Relaxed crystal structures

Cs2ZnH4 (Pnma), relaxed in r2SCAN:
{"group": "Pnma", "cell": {"a": 8.599, "b": 6.292, "c": 11.053}, "sites": [["Cs", "4c", 0.0167, 0.25, 0.1839], ["Cs", "4c", 0.3408, 0.25, 0.9042], ["Zn", "4c", 0.254, 0.25, 0.5847], ["H", "4c", 0.1938, 0.25, 0.4424], ["H", "4c", 0.4451, 0.25, 0.5952], ["H", "8d", 0.1841, 0.0357, 0.6515]]}

Cs2ZnCl4 (Pnma), relaxed in r2SCAN:
{"group": "Pnma", "cell": {"a": 9.845, "b": 7.385, "c": 12.942}, "sites": [["Cs", "4c", 0.0239, 0.25, 0.1727], ["Cs", "4c", 0.3596, 0.25, 0.9005], ["Zn", "4c", 0.2621, 0.25, 0.5787], ["Cl", "4c", 0.1902, 0.25, 0.4121], ["Cl", "4c", 0.4904, 0.25, 0.6004], ["Cl", "8d", 0.1722, -0.0003, 0.6524]]}

Li2ZnCl4 (Fd-3m), relaxed in r2SCAN:
{"group": "Fd-3m", "origin": 2, "cell": {"a": 10.317}, "sites": [["Zn", "8a", 0.125, 0.125, 0.125], ["Li", "16d", 0.5, 0.5, 0.5], ["Cl", "32e", 0.253, 0.253, 0.253]]}

Li2ZnF4 (P4122), relaxed in r2SCAN:
{"group": "P4_122", "cell": {"a": 5.879, "c": 8.3}, "sites": [["Li", "4a", 0, 0.2247, 0], ["Zn", "4b", 0.5, 0.231, 0], ["Li", "4c", 0.2499, 0.2499, 0.375], ["F", "8d", 0.9932, 0.7512, 0.2595], ["F", "8d", 0.5201, 0.2521, 0.2448]]}

Na2ZnF4 (Pbca), relaxed in r2SCAN:
{"group": "Pbca", "cell": {"a": 5.449, "b": 5.701, "c": 11.248}, "sites": [["Na", "8c", 0.0038, 0.0727, 0.3476], ["Zn", "4a", 0, 0, 0], ["F", "8c", 0.1941, 0.3006, 0.0399], ["F", "8c", 0.897, 0.9601, 0.167]]}

Rb2ZnF4 (I4/mmm), relaxed in r2SCAN:
{"group": "I4/mmm", "cell": {"a": 4.132, "c": 13.676}, "sites": [["Rb", "4e", 0, 0, 0.3539], ["Zn", "2a", 0, 0, 0], ["F", "4c", 0, 0.5, 0], ["F", "4e", 0, 0, 0.1469]]}

ZnB2O4 (R-3), relaxed in r2SCAN:
{"group": "R-3", "cell": {"a": 12.289, "c": 8.113}, "sites": [["Zn", "18f", 0.1947, 0.9837, 0.7606], ["B", "18f", 0.1997, 1.0025, 0.419], ["B", "18f", 0.1922, 0.9757, 0.0866], ["O", "18f", 0.1875, 0.1383, 0.7464], ["O", "18f", 0.3603, 0.0044, 0.75], ["O", "18f", 0.1071, 0.8866, 0.9586], ["O", "18f", 0.1252, 0.9143, 0.5487]]}

ZnB2O4 (I-4), relaxed in r2SCAN:
{"group": "I-4", "cell": {"a": 4.201, "c": 6.572}, "sites": [["B", "2a", 0, 0, 0], ["B", "2c", 0, 0.5, 0.25], ["Zn", "2b", 0, 0, 0.5], ["O", "8g", 0.1512, 0.2505, 0.1259]]}

ZnB2O4 (Pc), relaxed in r2SCAN:
{"group": "Pn", "cell": {"a": 4.421, "b": 4.487, "c": 5.909, "beta": 90.24}, "sites": [["B", "2a", 0, 0.8022, 0.126], ["B", "2a", 0.4973, 0.6931, 0.8774], ["Zn", "2a", 0.9908, 0.7996, 0.6239], ["O", "2a", 0.3281, 0.7858, 0.0785], ["O", "2a", 0.8258, 0.7198, 0.9239], ["O", "2a", 0.4231, 0.8789, 0.6786], ["O", "2a", 0.922, 0.6196, 0.3264]]}

ZnAl2O4 (Fd-3m), relaxed in PBE0:
{"group": "Fd-3m", "origin": 2, "cell": {"a": 8.079}, "sites": [["Zn", "8a", 0.125, 0.125, 0.125], ["Al", "16d", 0.5, 0.5, 0.5], ["O", "32e", 0.2642, 0.2642, 0.2642]]}
